Relaxed structures: amorphous SiO2/HfO2 with an oxide layer of 75% Dy and 25% V

Each slab has the added oxide between SiO2 below and HfO2 above. Learned potentials melted, quenched and relaxed it. DFT then relaxed only its middle, for up to 12 steps.

A slab (Dy6Hf24O110Si24V2), relaxed in r2SCAN:
166
Lattice="10.5 0 0 0 10.5 0 0 0 29" pbc="T T F"
O 4.412 6.795 5.017
O 7.144 5.593 5.118
O 6.762 8.245 5.157
O 9.366 8.758 5.165
O 1.712 7.989 5.347
O 7.743 0.365 5.351
Si 6.051 6.814 5.532
O 9.973 4.476 5.599
O 1.966 5.513 5.553
Si 2.872 6.86 5.738
Si 7.913 9.271 5.746
O 7.751 3.126 5.896
Si 8.308 4.665 5.922
O 5.55 1.588 6.027
Si 0.274 8.526 5.985
Si 7.18 1.645 6.226
Si 0.908 4.649 6.459
O 0.64 10.018 6.476
O 3.124 0.401 6.577
O 1.903 3.441 6.982
Si 4.538 0.977 7.145
O 5.881 6.712 7.144
O 10.245 7.582 7.185
O 8.402 5.485 7.319
O 3.268 7.054 7.315
Si 1.796 0.036 7.447
O 7.734 9.245 7.394
O 4.245 4.676 7.52
O 7.498 1.3 7.804
O 0.429 5.288 7.891
Si 4.544 6.226 7.902
Si 3.195 3.532 7.994
Si 9.655 6.299 7.97
O 5.365 10.351 7.995
O 4.045 2.17 8.102
O 1.057 1.199 8.342
Si 6.973 10.341 8.353
O 2.264 9.379 8.493
O 2.423 3.391 9.447
O 9.038 6.69 9.37
O 4.713 6.394 9.5
Si 1.837 1.876 9.663
O 7.072 9.886 9.865
O 3.041 0.832 10.048
Si 2.862 9.725 9.997
O 4.167 8.83 10.257
O 9.294 0.404 10.554
Si 4.431 7.325 10.798
O 0.513 6.935 10.92
Si 9.369 6.931 10.918
O 0.865 1.945 10.957
Si 8.137 9.851 11.077
O 8.807 8.397 11.278
O 1.96 9.49 11.352
O 3.1 6.769 11.549
Si 10.161 1.165 11.671
O 8.823 5.775 11.867
O 5.638 7.315 11.874
Si 1.59 6.707 12.076
O 7.514 10.384 12.437
O 9.36 2.154 12.656
O 1.329 5.228 12.727
O 0.039 10.423 12.755
Si 1.409 9.495 12.865
O 1.272 7.882 13.209
Dy 9.19 4.332 13.334
V 5.936 7.698 13.618
O 2.732 3.002 13.732
Si 1.909 4.329 13.998
O 7.693 8.101 13.981
O 5.038 8.94 14.066
Dy 8.475 0.594 14.16
O 2.092 10.122 14.218
O 0.438 3.939 14.638
O 5.505 6.355 14.563
O 5.503 2.262 14.807
O 8.189 2.837 14.855
O 9.155 5.974 14.942
O 2.607 5.388 15.017
Dy 3.503 1.66 15.135
Si 8.541 7.463 15.212
O 9.942 8.326 15.488
O 10.186 0.677 15.604
Si 6.79 2.565 15.7
Hf 0.949 9.643 15.943
Dy 0.709 6.212 15.97
Dy 4.571 5.215 16.236
Dy 10.078 2.714 16.341
O 7.231 1.086 16.355
O 6.563 3.948 16.537
O 7.551 7.556 16.465
O 2.067 8.011 16.508
O 2.279 0.585 16.811
O 3.427 3.289 16.77
O 0.679 4.4 17.212
O 8.669 2.631 18.054
O 3.089 5.829 18.081
O 0.416 6.693 18.133
O 0.711 9.596 18.131
O 0.786 2.103 18.223
O 5.818 5.875 18.156
O 8.533 9.433 18.215
Hf 2.212 3.825 18.313
O 8.427 5.851 18.308
O 6.015 9.415 18.253
Hf 7.303 0.595 18.371
Hf 7.419 7.682 18.415
O 6.131 2.346 18.454
Hf 7.309 4.199 18.529
Hf 2.07 7.747 18.529
V 1.96 0.583 18.565
O 3.088 9.741 18.957
O 3.139 1.764 19.097
Hf 9.926 5.936 19.727
Hf 9.924 2.486 19.773
Hf 4.613 5.862 19.754
Hf 9.904 9.433 19.757
O 8.762 0.759 19.901
Hf 4.856 2.49 19.898
O 3.614 4.111 19.879
O 3.605 7.572 19.924
Hf 4.858 9.235 19.851
O 8.828 7.68 19.991
O 8.795 4.14 20.067
O 0.867 4.163 20.102
O 0.901 0.586 20.204
O 6.113 7.615 20.212
O 5.849 0.592 20.251
O 6.103 4.213 20.251
O 0.886 7.805 20.277
O 4.95 2.414 21.92
O 10.204 2.413 21.896
O 4.95 5.913 21.919
O 10.203 5.911 21.896
O 4.949 9.413 21.92
O 10.203 9.412 21.896
O 2.232 2.406 22.105
O 7.477 2.415 22.104
O 2.231 5.908 22.103
O 7.477 5.913 22.104
O 2.232 9.409 22.106
O 7.475 9.414 22.106
Hf 1.118 0.657 22.384
Hf 6.362 0.664 22.401
Hf 1.118 4.157 22.381
Hf 6.362 4.163 22.402
Hf 1.117 7.658 22.381
Hf 6.362 7.662 22.402
Hf 3.698 2.407 23.503
Hf 8.954 2.412 23.484
Hf 3.697 5.907 23.501
Hf 8.954 5.911 23.484
Hf 3.698 9.407 23.503
Hf 8.954 9.412 23.484
O 2.549 0.657 23.924
O 4.993 0.661 23.876
O 7.806 0.665 23.919
O 10.245 0.662 23.852
O 2.55 4.157 23.919
O 4.993 4.161 23.877
O 7.808 4.164 23.92
O 10.248 4.159 23.852
O 2.55 7.657 23.919
O 4.993 7.659 23.876
O 7.808 7.662 23.918
O 10.247 7.663 23.851

A slab (Dy6Hf24O110Si24V2), relaxed in r2SCAN:
166
Lattice="10.5 0 0 0 10.5 0 0 0 29" pbc="T T F"
O 4.008 6.889 5.016
O 1.86 5.415 5.142
O 0.987 2.714 5.154
O 1.375 8.033 5.199
O 0.278 0.039 5.346
O 5.607 4.732 5.386
O 6.736 7.254 5.4
Si 2.464 6.873 5.612
O 9.162 8.438 5.553
O 5.872 1.86 5.737
Si 5.41 6.345 5.71
Si 0.933 4.253 5.775
O 9.908 4.815 5.881
Si 0.179 8.973 5.853
Si 1.073 1.298 6.005
O 6.916 9.828 5.999
O 2.594 0.757 6.226
Si 6.163 3.413 6.203
O 7.766 3.491 6.222
Si 7.649 8.38 6.191
Si 6.219 0.589 6.734
Si 8.824 4.387 7.021
O 2.664 7.051 7.232
O 1.383 4.031 7.304
O 5.21 6.527 7.308
O 4.829 0.07 7.43
O 0.527 1.597 7.535
O 0.377 8.959 7.451
Si 3.307 0.58 7.681
O 5.564 3.476 7.704
O 8.032 5.595 7.701
O 7.292 1.156 7.846
O 7.77 8.082 7.801
Si 3.836 6.4 8.159
O 3.392 2.081 8.304
Si 0.557 3.048 8.283
O 9.531 3.603 8.261
O 3.46 4.846 8.282
Si 4.21 3.451 8.567
O 2.446 10.055 8.644
Si 7.842 6.793 8.78
Si 0.989 9.334 8.888
Si 7.316 1.166 9.488
O 9.226 6.821 9.58
O 3.979 7.03 9.594
O 1.213 3.108 9.757
O 6.603 6.724 9.824
O 1.094 7.985 9.787
O 0.156 10.392 9.761
O 4.858 3.557 10.02
O 7.53 2.684 10.141
O 8.166 0.024 10.183
O 5.748 1.173 10.206
Si 10.315 7.365 10.624
Si 5.224 7.106 10.661
Si 6.027 2.781 10.767
Si 9.587 10.219 10.998
O 5.106 8.611 11.157
Dy 4.067 10.479 11.182
Si 1.871 3.002 11.273
O 9.651 8.628 11.415
O 2.467 1.534 11.514
O 0.31 6.112 11.488
O 3.031 4.124 11.579
O 4.991 5.929 11.782
O 9.823 0.687 12.209
O 5.801 3.434 12.234
O 0.655 3.508 12.296
Si 4.378 4.546 12.396
Si 10.465 5.013 12.65
O 5.211 0.485 12.822
O 8.917 4.782 12.9
O 0.819 5.583 13.922
Dy 0.131 1.651 13.998
O 4.185 4.446 13.956
O 5.316 8.387 14.095
Dy 7.35 3.973 14.153
V 5.508 10.036 14.233
O 9.021 2.797 15.044
O 2.009 1.851 15.093
O 6.98 10.292 15.106
O 10.334 10.48 15.315
O 4.436 0.084 15.43
O 6.556 5.421 15.546
O 6.014 2.761 15.725
Dy 3.354 3.379 15.684
V 0.654 5.764 15.679
O 9.521 5.686 15.961
Dy 5.873 7.485 16.073
O 1.517 4.484 16.316
O 1.321 7.229 16.359
O 8.104 7.879 16.448
Hf 8.871 9.768 16.351
O 3.925 6.995 16.589
Hf 5.804 0.931 16.81
Dy 1.932 0.586 16.993
O 7.964 0.946 17.053
Hf 9.05 2.615 17.093
Hf 6.165 4.25 17.186
O 3.92 1.714 17.319
Si 2.642 7.602 17.318
O 2.608 9.165 17.545
O 0.376 2.151 17.587
O 8.12 4.323 17.625
O 5.902 9.538 17.716
O 4.254 4.26 17.79
Hf 8.438 6.404 17.809
O 10.028 9.592 17.907
O 6.222 6.096 18.13
O 6.163 2.357 18.401
O 10.227 5.978 18.432
O 2.637 6.753 18.77
O 2.286 1.596 19.249
O 8.874 2.394 19.174
O 7.964 7.969 19.231
Hf 3.937 2.674 19.276
Hf 4.443 5.733 19.498
Hf 6.233 9.18 19.627
Hf 0.429 2.193 19.65
O 2.801 4.394 19.786
Hf 1.086 5.794 19.804
Hf 9.561 9.172 19.783
O 7.841 10.473 19.915
Hf 7.231 1.838 20.097
O 5.432 0.621 20.232
O 5.203 7.521 20.228
O 0.003 0.403 20.34
O 0.213 4.048 20.331
O 5.362 4.011 20.26
O 0.239 7.602 20.34
O 3.858 2.248 21.938
O 9.108 2.251 21.926
O 3.858 5.747 21.938
O 9.112 5.753 21.923
O 3.854 9.255 21.938
O 9.108 9.261 21.923
O 6.386 2.249 22.131
O 1.14 2.252 22.129
O 1.14 5.749 22.125
O 6.386 5.752 22.124
O 1.137 9.253 22.131
O 6.384 9.252 22.125
Hf 0.023 0.503 22.411
Hf 5.269 0.5 22.421
Hf 0.025 4 22.408
Hf 5.272 4 22.418
Hf 0.027 7.501 22.407
Hf 5.271 7.501 22.418
Hf 2.609 2.248 23.523
Hf 7.863 2.25 23.514
Hf 2.608 5.746 23.521
Hf 7.862 5.752 23.508
Hf 2.607 9.25 23.524
Hf 7.861 9.252 23.51
O 1.462 0.502 23.945
O 3.905 0.499 23.899
O 6.715 0.499 23.943
O 9.157 0.503 23.887
O 1.461 4.001 23.945
O 3.906 3.996 23.894
O 6.716 4.004 23.939
O 9.156 4.002 23.879
O 1.464 7.498 23.939
O 3.906 7.499 23.894
O 6.718 7.503 23.938
O 9.159 7.504 23.876

A slab (Dy6Hf24O110Si24V2), relaxed in r2SCAN:
166
Lattice="10.5 0 0 0 10.5 0 0 0 29" pbc="T T F"
O 7.545 0.778 5.098
O 10.329 0.141 5.214
O 1.851 8.677 5.326
O 4.796 1.503 5.442
O 2.401 5.958 5.544
O 2.276 0.732 5.592
O 6.737 3.185 5.61
Si 8.825 0.057 5.827
O 4.416 7.71 5.827
O 8.548 8.969 5.822
Si 6.364 1.635 5.855
Si 1.202 10.078 5.92
O 6.147 5.694 6.022
Si 2.773 7.508 5.979
O 2.776 3.269 6.102
Si 3.366 1.736 6.209
Si 2.027 4.667 6.512
O 0.393 4.509 6.558
Si 6.69 4.343 6.723
O 9.346 6.672 6.763
Si 5.548 6.995 6.784
Si 8.456 7.984 7.088
O 8.212 4.478 7.265
O 6.854 7.806 7.296
O 8.913 0.657 7.359
O 6.475 1.238 7.437
Si 9.656 5.201 7.374
O 0.888 9.844 7.51
O 2.497 7.604 7.579
O 3.584 1.217 7.725
O 5.593 3.934 7.865
O 2.55 5.073 8
O 4.798 6.534 8.144
Si 7.773 1.135 8.421
O 9.142 8.653 8.392
Si 3.217 6.475 8.49
Si 0.05 9.358 8.812
O 10.115 5.268 8.921
Si 4.14 0.934 9.197
O 7.468 10.216 9.152
Si 5.18 3.704 9.444
O 4.89 10.02 9.364
O 5.186 2.098 9.656
O 8.008 2.116 9.686
O 0.886 8.341 9.739
O 10.3 0.141 9.802
O 3.681 4.058 10.018
O 3.135 6.739 10.062
Si 6.306 9.766 10.139
O 2.879 0.912 10.204
O 6.269 4.501 10.323
Si 10.198 5.054 10.518
O 0.997 4.075 10.759
O 6.342 8.452 10.979
Si 7.668 1.593 11.247
Si 2.566 4.003 11.221
O 8.791 4.585 11.166
O 10.465 6.458 11.241
O 6.516 0.448 11.343
Si 0.613 7.908 11.281
Si 10.301 0.15 11.425
Si 7.236 4.406 11.632
Si 3.181 6.805 11.674
Si 2.718 1.075 11.807
O 9.035 1.018 11.923
O 10.128 9.073 11.909
O 2.036 7.891 12.049
O 1.159 0.694 12.086
O 2.83 2.687 12.133
O 7.169 2.844 12.121
O 2.85 5.282 12.193
O 4.483 7.177 12.508
O 3.796 0.33 12.728
O 6.646 5.325 12.812
Dy 5.678 9.219 12.947
O 0.079 7.257 13.781
O 7.888 8.795 13.863
Hf 5.218 5.931 14.061
V 9.554 8.626 14.229
O 6.138 0.318 14.321
O 0.014 10.041 14.498
Dy 4.333 1.396 14.763
O 4.539 4.088 14.793
O 5.272 7.916 14.762
O 0.941 4.635 15.178
O 7.93 3.371 15.324
Dy 7.694 1.125 15.536
O 2.876 6.266 15.474
O 3.07 10.251 15.545
Hf 0.696 6.63 15.567
O 2.335 2.275 15.66
O 6.45 5.874 15.661
O 9.369 8.025 15.794
Hf 1.176 0.532 15.901
Hf 2.825 4.234 15.962
O 9.991 1.587 16.089
Dy 7.068 8.091 16.197
Dy 3.616 8.271 16.237
O 5.82 2.088 16.311
Dy 9.819 3.684 16.316
Hf 6.385 3.982 16.401
O 1.374 8.175 16.698
O 9.884 5.849 16.913
O 7.776 10.04 16.986
O 4.385 4.402 17.497
O 5.326 8.668 17.506
O 1.453 4.126 17.707
O 7.899 4.286 17.846
O 1.045 10.481 17.837
O 7.922 7.799 18.373
O 3.104 7.638 18.576
Hf 9.057 6.217 18.653
Hf 1.36 8.487 18.714
O 7.821 1.4 18.929
Hf 7.922 9.892 18.946
O 10.333 2.503 19.209
O 0.117 7.14 19.248
O 2.353 2.271 19.333
V 1.333 3.593 19.301
Hf 4.55 4.833 19.405
O 5.467 6.525 19.429
Hf 4.81 8.327 19.391
Hf 0.906 0.783 19.65
Hf 8.083 3.173 19.563
O 9.818 10.016 19.877
O 6.25 4.03 19.97
O 2.565 4.748 20.007
O 9.542 4.689 19.973
O 6.2 9.718 19.968
O 2.419 9.893 19.961
O 0.945 3.206 21.647
O 4.446 3.205 21.645
O 7.948 3.207 21.643
O 0.938 8.457 21.64
O 4.447 8.456 21.64
O 7.957 8.457 21.64
O 0.945 0.484 21.834
O 4.446 0.481 21.835
O 7.948 0.484 21.831
O 0.943 5.732 21.836
O 4.444 5.731 21.837
O 7.945 5.733 21.832
Hf 2.692 4.616 22.13
Hf 6.196 4.617 22.127
Hf 9.693 4.615 22.127
Hf 2.693 9.87 22.123
Hf 6.198 9.868 22.121
Hf 9.696 9.865 22.125
Hf 0.945 1.95 23.229
Hf 4.446 1.953 23.226
Hf 7.948 1.951 23.225
Hf 0.942 7.204 23.224
Hf 4.445 7.203 23.223
Hf 7.947 7.203 23.223
O 6.197 0.804 23.649
O 2.696 3.246 23.602
O 6.197 3.245 23.598
O 9.691 3.243 23.601
O 6.196 6.055 23.65
O 2.691 8.496 23.591
O 6.198 8.496 23.591
O 9.696 8.495 23.602
O 2.695 0.804 23.65
O 9.695 0.8 23.652
O 2.694 6.057 23.652
O 9.692 6.051 23.652

A slab (Dy6Hf24O110Si24V2), relaxed in r2SCAN:
166
Lattice="10.5 0 0 0 10.5 0 0 0 29" pbc="T T F"
O 3.939 5.173 5.075
O 6.318 6.711 5.052
O 8.316 8.392 5.23
O 1.421 1.264 5.306
O 9.181 1.003 5.372
O 1.202 4.577 5.37
O 3.978 0.631 5.507
O 5.67 9.144 5.538
O 0.269 9.429 5.506
O 8.992 4.563 5.568
O 10.44 6.802 5.578
O 6.534 1.057 5.731
Si 5.37 5.598 5.744
Si 6.825 8.054 5.813
Si 0.126 0.5 5.889
O 6.305 4.277 5.9
Si 9.786 8.22 5.937
Si 2.709 4.539 5.963
Si 10.389 5.257 6.051
Si 5.329 0.082 6.181
Si 2.78 1.459 6.175
O 3.137 3.019 6.26
Si 7.97 1.132 6.453
Si 7.769 4.099 6.558
O 8.038 2.604 7.088
O 4.993 6.322 7.144
O 2.613 5.385 7.347
O 7.034 8.044 7.442
O 0.086 0.824 7.502
O 9.595 8.329 7.552
O 8.042 10.459 7.565
O 2.591 0.856 7.676
O 10.423 5.112 7.685
O 5.168 0.045 7.804
O 7.86 4.992 7.908
Si 8.206 8.943 8.131
Si 3.793 6.082 8.187
Si 1.27 0.757 8.603
Si 9.235 4.966 8.777
O 4.462 2.256 9.147
Si 5.088 0.767 9.243
O 4.216 4.871 9.208
O 3.319 7.248 9.221
O 1.56 9.924 9.454
O 1.112 1.982 9.6
O 9.498 3.672 9.706
O 8.361 8.977 9.73
O 8.962 6.199 9.799
O 6.563 0.922 9.907
Si 4.183 3.538 10.09
O 4.137 10.34 10.19
Si 2.559 7.034 10.694
Si 2.63 10.033 10.663
O 1.191 6.357 10.812
O 2.831 3.294 10.982
Si 1.632 2.236 11.105
O 5.324 3.721 11.204
Si 9.451 3.401 11.305
Si 8.92 9.12 11.253
Si 7.156 1.153 11.404
Si 8.535 6.195 11.351
O 2.536 8.61 11.44
O 8.328 2.253 11.501
O 6.924 6.119 11.592
O 10.344 9.689 11.635
O 2.166 0.762 11.688
O 3.723 6.407 11.807
O 0.355 2.804 11.916
O 7.768 10.147 11.897
O 9.12 4.822 12.039
O 8.884 7.648 12.008
O 6.015 1.343 12.488
Hf 5.596 5.104 12.495
O 4.968 8.456 12.832
Si 3.913 7.337 13.181
Dy 0.969 9.179 13.409
Dy 6.057 10.032 13.535
O 6.698 4.014 13.709
O 4.63 6.14 14.109
O 2.699 7.823 14.135
O 9.669 10.485 14.264
O 9.185 2.925 14.712
O 1.645 0.178 15.043
O 1.564 2.991 15.148
V 7.631 3.576 15.075
O 4.791 0.083 15.248
O 10.4 8.245 15.228
O 7.365 9.354 15.224
Hf 0.156 1.669 15.347
V 9.049 9.492 15.532
O 6.859 2.359 15.919
O 7.684 5.018 16.02
Dy 3.611 6.634 16.083
O 1.603 5.683 16.307
Hf 3.191 10.36 16.289
O 9.075 0.189 16.716
Dy 6.474 0.395 16.847
Hf 1.994 3.731 16.909
O 2.465 8.434 16.94
Hf 0.448 7.309 16.993
O 3.199 1.755 17.194
O 8.746 7.988 17.154
O 0.307 2.179 17.271
O 3.758 4.713 17.422
O 5.545 6.654 17.391
Hf 7.62 6.259 17.612
O 9.723 5.691 17.744
O 4.711 9.62 17.662
O 0.295 8.902 18.305
O 5.772 1.787 18.443
O 6.779 4.766 18.82
O 7.208 10.024 18.784
Hf 4.863 5.425 18.927
O 1.581 6.664 18.855
O 1.481 3.671 18.975
Hf 3.863 1.728 19.087
Hf 8.92 8.874 19.094
O 7.204 7.539 19.246
O 1.967 0.68 19.291
Hf 0.327 1.819 19.277
Hf 5.648 8.86 19.288
Hf 0.242 5.352 19.421
Dy 2.165 8.793 19.369
Dy 7.028 2.831 19.752
O 4.275 7.254 19.81
O 9.573 0.285 19.865
O 9.443 3.465 19.871
O 4.458 3.565 19.887
O 9.641 7.105 19.977
O 4.366 10.461 19.983
O 0.459 1.879 21.521
O 5.71 1.88 21.523
O 0.46 5.388 21.518
O 5.71 5.385 21.522
O 0.461 8.886 21.52
O 5.71 8.886 21.522
O 3.182 1.889 21.716
O 8.432 1.89 21.716
O 3.183 5.388 21.717
O 8.431 5.389 21.715
O 3.182 8.888 21.715
O 8.434 8.887 21.716
Hf 4.298 0.138 22.005
Hf 9.548 0.139 22.003
Hf 4.297 3.639 22.009
Hf 9.545 3.64 22.005
Hf 4.297 7.14 22.006
Hf 9.548 7.138 22.003
Hf 1.712 1.886 23.105
Hf 6.962 1.886 23.107
Hf 1.711 5.387 23.105
Hf 6.962 5.388 23.107
Hf 1.712 8.887 23.105
Hf 6.964 8.887 23.106
O 0.418 0.138 23.477
O 2.859 0.138 23.529
O 5.67 0.139 23.478
O 8.11 0.137 23.529
O 0.419 3.64 23.474
O 2.859 3.637 23.532
O 5.669 3.637 23.48
O 8.11 3.639 23.532
O 0.418 7.14 23.477
O 2.859 7.137 23.53
O 5.669 7.141 23.478
O 8.111 7.136 23.531

A slab (Dy6Hf24O110Si24V2), relaxed in r2SCAN:
166
Lattice="10.5 0 0 0 10.5 0 0 0 30" pbc="T T F"
O 1.486 5.811 5.488
O 2.027 2.975 5.744
O 1.448 0.438 5.782
O 0.643 8.482 5.845
O 9.312 0.175 6.163
O 3.98 1.221 6.16
O 10.128 4.132 6.241
Si 1.259 4.335 6.202
O 6.756 0.891 6.325
Si 1.515 7.2 6.397
O 5.111 9.277 6.406
Si 0.287 9.986 6.404
Si 2.407 1.551 6.478
O 3.102 7.544 6.611
Si 5.26 0.381 6.73
Si 8.188 0.898 7.137
Si 4.492 8.036 7.289
O 7.865 5.227 7.418
O 8.543 2.497 7.464
Si 9.067 4.085 7.497
O 5.612 6.841 7.485
O 1.867 4.511 7.705
O 0.76 6.857 7.803
O 0.387 9.993 8.027
O 2.063 1.444 8.108
O 5.217 0.581 8.331
Si 6.961 6.324 8.283
O 8.077 10.421 8.482
Si 0.943 5.465 8.625
O 10.018 4.666 8.748
O 7.754 7.709 8.716
O 4.125 8.691 8.746
Si 0.948 0.635 9.028
Si 7.774 9.155 9.439
Si 4.861 9.972 9.439
O 10.267 1.599 9.538
O 6.597 5.514 9.634
O 8.128 3.283 9.943
O 1.746 5.789 9.988
O 6.251 9.358 10.084
O 1.666 10.423 10.27
O 5.473 3.295 10.394
Si 6.877 4.136 10.481
Si 9.368 2.423 10.717
O 8.718 9.183 10.761
O 4.154 10.28 10.886
O 3.066 2.098 10.982
Si 2.751 0.563 11.248
O 8.374 1.217 11.337
Si 4.228 3.171 11.42
Si 2.603 5.9 11.385
O 3.58 7.164 11.538
O 3.498 4.564 11.631
O 10.229 3.145 11.766
O 7.168 4.562 12.021
Si 8.548 10.273 11.966
O 9.242 6.303 12.077
O 0.643 8.291 12.212
Dy 5.208 8.367 12.253
O 1.429 5.879 12.538
O 2.166 0.101 12.721
O 4.865 2.469 12.736
Si 7.791 5.866 12.746
Si 0.143 6.806 12.701
O 6.745 7.054 12.712
O 9.885 10.363 13.005
Si 0.834 9.626 13.078
O 7.406 9.946 13.058
O 4.354 9.165 14.059
Si 5.134 2.587 14.306
O 8.11 5.463 14.334
O 10.258 6.996 14.307
O 1.252 9.347 14.617
Dy 8.125 0.452 14.848
O 6.502 1.823 14.841
O 5.045 4.053 14.881
Hf 3.166 10.258 15.008
O 4.013 1.572 15.052
Si 9.383 5.914 15.193
O 10.211 1.743 15.335
O 10.299 4.629 15.63
O 1.714 6.574 16.083
O 2.484 3.925 16.392
V 1.272 5.042 16.528
O 9.238 6.8 16.548
Dy 0.362 8.358 16.51
O 6.917 10.07 16.631
O 1.666 0.142 16.728
Dy 5.319 5.131 16.673
V 0.188 1.086 16.751
O 4.101 9.907 16.783
O 9.477 10.288 16.782
Dy 5.511 1.298 16.897
O 6.691 6.856 16.854
O 4.108 6.967 17.079
O 6.387 3.251 17.445
Hf 5.461 8.417 17.409
O 0.597 2.172 18.035
O 1.263 5.22 18.316
O 1.61 8.393 18.34
O 3.778 1.507 18.424
Hf 8.092 6.784 18.372
O 3.985 4.893 18.527
O 9.456 8.444 18.462
O 8.712 1.647 18.623
O 9.121 4.924 18.552
Hf 8.032 10.131 18.566
Dy 2.485 3.276 18.691
Hf 2.842 10.104 18.729
Hf 2.958 6.831 18.827
Hf 7.712 3.472 18.937
O 6.91 8.439 18.869
O 6.256 0.59 18.985
O 4.101 8.564 18.974
O 6.685 5.447 19.152
O 1.011 10.45 19.766
Hf 10.256 1.64 20.077
Hf 10.447 5.1 20.133
Hf 0.083 8.492 20.132
Hf 4.965 1.512 20.201
Hf 5.096 4.868 20.222
O 6.292 3.125 20.304
O 0.985 3.3 20.274
O 1.175 6.783 20.267
O 9.091 6.804 20.468
O 9.019 10.245 20.46
O 3.631 0.034 20.568
O 3.774 3.23 20.571
O 9.003 3.316 20.617
O 3.859 6.474 20.563
O 4.952 1.513 22.245
O 10.198 1.522 22.233
O 4.956 5.016 22.242
O 10.2 5.02 22.236
O 4.956 8.508 22.248
O 10.203 8.517 22.237
O 2.425 1.508 22.429
O 7.671 1.523 22.437
O 2.425 5.008 22.431
O 7.673 5.025 22.442
O 2.429 8.507 22.436
O 7.674 8.52 22.44
Hf 3.541 3.26 22.722
Hf 8.787 3.272 22.721
Hf 3.543 6.756 22.726
Hf 8.789 6.771 22.726
Hf 3.542 10.259 22.727
Hf 8.786 10.272 22.72
Hf 0.951 1.51 23.817
Hf 6.203 1.518 23.83
Hf 0.953 5.008 23.82
Hf 6.202 5.018 23.832
Hf 0.954 8.509 23.821
Hf 6.204 8.515 23.835
O 2.101 3.257 24.244
O 4.909 3.268 24.199
O 10.159 3.268 24.193
O 2.098 6.755 24.245
O 4.906 6.76 24.208
O 10.157 6.766 24.199
O 2.096 10.258 24.244
O 4.905 10.265 24.206
O 7.348 10.269 24.25
O 10.156 10.272 24.191
O 7.351 3.269 24.252
O 7.351 6.772 24.258
